Relaxed surfaces of Bi4Te3Se3 (R3m)

Miller indices refer to the conventional cell with roughly a = 4.3 Å, c = 62.0 Å. A slab's termination, or an adsorbate's site, needn't be the most stable one. Unless it was free, the lattice is the bulk crystal's, which may come from another functional.

A (0001) slab (4 Bi, 3 Se and 3 Te atoms), relaxed in r2SCAN+rVV10 with the first 4 atoms held:
10
Lattice="4.1995 0 0 -2.0998 3.6369 0 0 0 31.2983" pbc="T T F"
Bi 0 0 12.404
Te 0 2.425 14.169
Te 2.1 1.212 16.874
Bi 0 0 18.645
Se 0 0 7.082
Bi 0 2.425 8.594
Se 2.1 1.212 10.508
Se 0 2.425 20.542
Bi 2.1 1.212 22.442
Te 0 0 24.238

A (0001) slab (4 Bi, 3 Se and 3 Te atoms), relaxed in r2SCAN+rVV10 with the first 4 atoms held:
10
Lattice="4.1995 0 0 -2.0998 3.6369 0 0 0 31.1755" pbc="T T F"
Bi 0 0 12.671
Te 0 2.425 14.424
Se 2.1 1.212 17.006
Bi 0 0 18.5
Te 0 0 7.071
Bi 0 2.425 8.869
Se 2.1 1.212 10.767
Se 0 2.425 20.4
Bi 2.1 1.212 22.305
Te 0 0 24.105

A (0001) slab (8 Bi, 6 Se and 6 Te atoms), relaxed in r2SCAN+rVV10 with the first 10 atoms held:
20
Lattice="4.1995 0 0 -2.0998 3.6369 0 0 0 50.5961" pbc="T T F"
Se 2.1 1.212 17.006
Bi 0 0 18.5
Se 0 2.425 20.328
Bi 2.1 1.212 22.18
Te 0 0 23.946
Te 0 2.425 26.651
Bi 2.1 1.212 28.421
Se 0 0 30.233
Bi 0 2.425 32.092
Te 2.1 1.212 33.844
Te 0 0 6.66
Bi 0 2.425 8.457
Se 2.1 1.212 10.353
Bi 0 0 12.248
Te 0 2.425 14.05
Se 0 0 36.806
Bi 0 2.425 38.334
Se 2.1 1.212 40.232
Bi 0 0 42.135
Te 0 2.425 43.934

A (0001) slab (8 Bi, 6 Se and 6 Te atoms), relaxed in r2SCAN+rVV10 with the first 10 atoms held:
20
Lattice="4.1995 0 0 -2.0998 3.6369 0 0 0 50.7189" pbc="T T F"
Te 2.1 1.212 16.874
Bi 0 0 18.645
Se 0 2.425 20.457
Bi 2.1 1.212 22.315
Te 0 0 24.068
Se 0 2.425 26.651
Bi 2.1 1.212 28.145
Se 0 0 29.972
Bi 0 2.425 31.824
Te 2.1 1.212 33.59
Se 0 0 6.589
Bi 0 2.425 8.104
Se 2.1 1.212 10.014
Bi 0 0 11.906
Te 0 2.425 13.716
Te 0 0 36.752
Bi 0 2.425 38.556
Se 2.1 1.212 40.446
Bi 0 0 42.343
Te 0 2.425 44.138
